Relaxed surfaces of LaPdSn (Pnma)

Miller indices refer to the conventional cell with roughly a = 7.6 Å, b = 4.7 Å, c = 8.0 Å. A slab's termination, or an adsorbate's site, needn't be the most stable one. Unless it was free, the lattice is the bulk crystal's, which may come from another functional.

A (101) slab (8 La, 8 Pd and 8 Sn atoms), relaxed in RPBE:
24
Lattice="4.8309 0 0 0 11.2708 0 0 0 24.7742" pbc="T T F"
La 3.623 1.917 8.011
Sn 3.623 5.373 8.041
La 1.208 7.604 7.995
Pd 1.208 11.062 8.44
Sn 3.623 9.868 8.674
Pd 1.208 4.38 8.918
Sn 1.208 1.904 10.194
Pd 3.623 7.55 10.248
Sn 1.208 6.42 11.091
Pd 3.623 0.894 11.223
La 3.623 4.111 11.216
La 1.208 9.888 11.247
La 3.623 7.296 13.527
La 1.208 1.802 13.558
Pd 1.208 5.02 13.551
Sn 3.623 10.765 13.683
Pd 1.208 9.635 14.526
Sn 3.623 4.01 14.58
Pd 3.623 1.534 15.856
Sn 1.208 7.316 16.101
Pd 3.623 6.122 16.334
Sn 1.208 0.541 16.733
La 1.208 3.996 16.763
La 3.623 9.58 16.779

A (101) slab with H added as an adsorbate (1 H, 16 La, 16 Pd and 16 Sn atoms), relaxed in RPBE with the first 26 atoms held:
49
Lattice="9.6617 0 0 0 11.2708 0 0 0 24.7742" pbc="T T F"
La 1.208 7.604 6.745
La 6.039 7.604 6.745
La 3.623 1.917 6.761
La 8.454 1.917 6.761
Sn 3.623 5.373 6.791
Sn 8.454 5.373 6.791
Pd 1.208 11.062 7.19
Pd 6.039 11.062 7.19
Sn 3.623 9.868 7.424
Sn 8.454 9.868 7.424
Pd 1.208 4.38 7.668
Pd 6.039 4.38 7.668
Sn 1.208 1.904 8.944
Sn 6.039 1.904 8.944
Pd 3.623 7.55 8.998
Pd 8.454 7.55 8.998
Sn 1.208 6.42 9.841
Sn 6.039 6.42 9.841
Pd 3.623 0.894 9.973
Pd 8.454 0.894 9.973
La 3.623 4.111 9.966
La 8.454 4.111 9.966
La 1.208 9.888 9.997
La 6.039 9.888 9.997
La 3.623 7.296 12.277
La 8.454 7.296 12.277
La 1.199 1.832 12.311
La 6.046 1.832 12.311
Pd 1.225 5.065 12.354
Pd 6.02 5.065 12.354
Sn 3.622 10.777 12.433
Sn 8.454 10.771 12.438
Sn 8.453 4.055 13.311
Pd 1.206 9.627 13.287
Pd 6.04 9.628 13.288
Sn 3.623 3.988 13.409
Pd 3.623 1.481 14.602
Pd 8.453 1.545 14.575
Sn 1.183 7.233 14.731
Sn 6.064 7.235 14.732
Pd 3.624 6.13 15.098
Pd 8.454 6.078 15.357
Sn 1.191 0.509 15.457
Sn 6.055 0.507 15.456
La 3.622 9.537 15.493
La 8.455 9.492 15.505
La 1.08 3.978 15.615
La 6.164 3.979 15.615
H 8.455 4.77 16.57

A (101) slab with H added as an adsorbate (1 H, 16 La, 16 Pd and 16 Sn atoms), relaxed in RPBE with the first 26 atoms held:
49
Lattice="9.6617 0 0 0 11.2708 0 0 0 24.7742" pbc="T T F"
La 1.208 7.604 6.745
La 6.039 7.604 6.745
La 3.623 1.917 6.761
La 8.454 1.917 6.761
Sn 3.623 5.373 6.791
Sn 8.454 5.373 6.791
Pd 1.208 11.062 7.19
Pd 6.039 11.062 7.19
Sn 3.623 9.868 7.424
Sn 8.454 9.868 7.424
Pd 1.208 4.38 7.668
Pd 6.039 4.38 7.668
Sn 1.208 1.904 8.944
Sn 6.039 1.904 8.944
Pd 3.623 7.55 8.998
Pd 8.454 7.55 8.998
Sn 1.208 6.42 9.841
Sn 6.039 6.42 9.841
Pd 3.623 0.894 9.973
Pd 8.454 0.894 9.973
La 3.623 4.111 9.966
La 8.454 4.111 9.966
La 1.208 9.888 9.997
La 6.039 9.888 9.997
La 3.623 7.296 12.277
La 8.454 7.296 12.277
Pd 1.208 4.885 12.19
La 1.208 1.775 12.309
La 6.039 1.809 12.297
Pd 6.039 5.002 12.275
Sn 3.641 10.763 12.448
Sn 8.437 10.763 12.448
Pd 1.208 9.602 13.204
Sn 3.625 4.014 13.333
Sn 8.452 4.014 13.333
Pd 6.039 9.616 13.265
Pd 3.655 1.535 14.599
Pd 8.422 1.535 14.599
Sn 1.208 7.321 14.91
Sn 6.039 7.372 14.885
Pd 3.639 6.173 15.037
Pd 8.439 6.173 15.037
Sn 6.039 0.458 15.44
Sn 1.208 0.647 15.506
La 1.208 4.008 15.497
La 6.039 3.979 15.489
La 3.469 9.597 15.576
La 8.608 9.597 15.576
H 1.208 8.711 16.326

A (101) slab with H added as an adsorbate (1 H, 16 La, 16 Pd and 16 Sn atoms), relaxed in RPBE with the first 26 atoms held:
49
Lattice="9.6617 0 0 0 11.2708 0 0 0 24.7742" pbc="T T F"
La 1.208 7.604 6.745
La 6.039 7.604 6.745
La 3.623 1.917 6.761
La 8.454 1.917 6.761
Sn 3.623 5.373 6.791
Sn 8.454 5.373 6.791
Pd 1.208 11.062 7.19
Pd 6.039 11.062 7.19
Sn 3.623 9.868 7.424
Sn 8.454 9.868 7.424
Pd 1.208 4.38 7.668
Pd 6.039 4.38 7.668
Sn 1.208 1.904 8.944
Sn 6.039 1.904 8.944
Pd 3.623 7.55 8.998
Pd 8.454 7.55 8.998
Sn 1.208 6.42 9.841
Sn 6.039 6.42 9.841
Pd 3.623 0.894 9.973
Pd 8.454 0.894 9.973
La 3.623 4.111 9.966
La 8.454 4.111 9.966
La 1.208 9.888 9.997
La 6.039 9.888 9.997
La 3.623 7.296 12.277
La 8.454 7.296 12.277
La 1.229 1.848 12.328
La 6.017 1.848 12.328
Pd 1.181 5.033 12.307
Pd 6.065 5.033 12.307
Sn 8.454 10.783 12.442
Sn 3.623 10.776 12.458
Pd 1.215 9.666 13.305
Pd 6.031 9.666 13.305
Sn 8.454 4.001 13.366
Sn 3.623 4.156 13.424
Pd 8.454 1.5 14.61
Pd 3.623 1.606 14.591
Sn 1.192 7.267 14.702
Sn 6.055 7.267 14.702
Pd 8.454 6.13 15.107
Sn 1.242 0.541 15.481
Sn 6.004 0.541 15.481
Pd 3.623 6.184 15.454
La 8.454 9.595 15.53
La 1.213 4.022 15.557
La 6.033 4.022 15.557
La 3.623 9.486 15.556
H 3.623 7.192 16.776

A (101) slab with OH added as an adsorbate (1 H, 16 La, 1 O, 16 Pd and 16 Sn atoms), relaxed in RPBE with the first 26 atoms held:
50
Lattice="9.6617 0 0 0 11.2708 0 0 0 24.7742" pbc="T T F"
La 1.208 7.604 6.745
La 6.039 7.604 6.745
La 3.623 1.917 6.761
La 8.454 1.917 6.761
Sn 3.623 5.373 6.791
Sn 8.454 5.373 6.791
Pd 1.208 11.062 7.19
Pd 6.039 11.062 7.19
Sn 3.623 9.868 7.424
Sn 8.454 9.868 7.424
Pd 1.208 4.38 7.668
Pd 6.039 4.38 7.668
Sn 1.208 1.904 8.944
Sn 6.039 1.904 8.944
Pd 3.623 7.55 8.998
Pd 8.454 7.55 8.998
Sn 1.208 6.42 9.841
Sn 6.039 6.42 9.841
Pd 3.623 0.894 9.973
Pd 8.454 0.894 9.973
La 3.623 4.111 9.966
La 8.454 4.111 9.966
La 1.208 9.888 9.997
La 6.039 9.888 9.997
La 3.623 7.296 12.277
La 8.454 7.296 12.277
La 1.185 1.839 12.326
La 6.061 1.839 12.326
Pd 1.155 5.045 12.325
Pd 6.091 5.046 12.325
Sn 3.623 10.755 12.409
Sn 8.454 10.768 12.444
Sn 3.623 3.996 13.243
Pd 1.203 9.616 13.279
Pd 6.043 9.616 13.279
Sn 8.454 4.037 13.543
Pd 3.623 1.464 14.515
Pd 8.454 1.492 14.598
Sn 1.172 7.282 14.833
Sn 6.074 7.282 14.833
Pd 3.623 6.206 14.924
Pd 8.454 6.146 15.226
Sn 1.205 0.508 15.459
Sn 6.041 0.508 15.458
La 3.623 9.556 15.509
La 8.454 9.556 15.537
La 1.592 3.957 15.753
La 5.654 3.957 15.753
O 3.623 3.709 17.124
H 3.623 2.799 17.475

A (101) slab with OH added as an adsorbate (1 H, 16 La, 1 O, 16 Pd and 16 Sn atoms), relaxed in RPBE with the first 26 atoms held:
50
Lattice="9.6617 0 0 0 11.2708 0 0 0 24.7742" pbc="T T F"
La 1.208 7.604 6.745
La 6.039 7.604 6.745
La 3.623 1.917 6.761
La 8.454 1.917 6.761
Sn 3.623 5.373 6.791
Sn 8.454 5.373 6.791
Pd 1.208 11.062 7.19
Pd 6.039 11.062 7.19
Sn 3.623 9.868 7.424
Sn 8.454 9.868 7.424
Pd 1.208 4.38 7.668
Pd 6.039 4.38 7.668
Sn 1.208 1.904 8.944
Sn 6.039 1.904 8.944
Pd 3.623 7.55 8.998
Pd 8.454 7.55 8.998
Sn 1.208 6.42 9.841
Sn 6.039 6.42 9.841
Pd 3.623 0.894 9.973
Pd 8.454 0.894 9.973
La 3.623 4.111 9.966
La 8.454 4.111 9.966
La 1.208 9.888 9.997
La 6.039 9.888 9.997
La 3.623 7.296 12.277
La 8.454 7.296 12.277
La 1.208 1.847 12.31
La 6.039 1.828 12.31
Pd 6.039 5.003 12.317
Pd 1.208 5.057 12.27
Sn 3.619 10.771 12.432
Sn 8.459 10.771 12.433
Pd 1.208 9.615 13.251
Pd 6.039 9.639 13.282
Sn 3.585 4.013 13.372
Sn 8.493 4.014 13.374
Pd 3.627 1.503 14.572
Pd 8.452 1.504 14.574
Sn 1.208 7.308 14.801
Sn 6.039 7.316 14.846
Pd 3.624 6.154 15.065
Pd 8.454 6.153 15.068
Sn 1.209 0.472 15.394
Sn 6.039 0.547 15.484
La 6.038 3.998 15.524
La 3.65 9.561 15.53
La 8.428 9.561 15.53
La 1.21 3.981 15.882
O 1.228 3.954 18.021
H 1.238 3.997 18.986

A (101) slab (16 La, 16 Pd and 16 Sn atoms), relaxed in RPBE with the first 26 atoms held:
48
Lattice="9.6617 0 0 0 11.2708 0 0 0 24.7742" pbc="T T F"
La 1.208 7.604 6.745
La 6.039 7.604 6.745
La 3.623 1.917 6.761
La 8.454 1.917 6.761
Sn 3.623 5.373 6.791
Sn 8.454 5.373 6.791
Pd 1.208 11.062 7.19
Pd 6.039 11.062 7.19
Sn 3.623 9.868 7.424
Sn 8.454 9.868 7.424
Pd 1.208 4.38 7.668
Pd 6.039 4.38 7.668
Sn 1.208 1.904 8.944
Sn 6.039 1.904 8.944
Pd 3.623 7.55 8.998
Pd 8.454 7.55 8.998
Sn 1.208 6.42 9.841
Sn 6.039 6.42 9.841
Pd 3.623 0.894 9.973
Pd 8.454 0.894 9.973
La 3.623 4.111 9.966
La 8.454 4.111 9.966
La 1.208 9.888 9.997
La 6.039 9.888 9.997
La 3.623 7.296 12.277
La 8.454 7.296 12.277
La 1.208 1.809 12.304
La 6.039 1.809 12.304
Pd 1.207 5.023 12.3
Pd 6.039 5.023 12.3
Sn 3.623 10.768 12.435
Sn 8.454 10.768 12.436
Sn 3.623 4.01 13.334
Sn 8.454 4.009 13.331
Pd 1.208 9.639 13.284
Pd 6.038 9.64 13.284
Pd 3.623 1.533 14.603
Pd 8.454 1.534 14.603
Sn 1.207 7.32 14.852
Sn 6.039 7.32 14.852
Pd 3.623 6.122 15.086
Pd 8.454 6.119 15.083
Sn 1.207 0.545 15.48
Sn 6.039 0.545 15.48
La 1.206 4.007 15.515
La 6.04 4.007 15.515
La 3.623 9.578 15.527
La 8.454 9.579 15.53
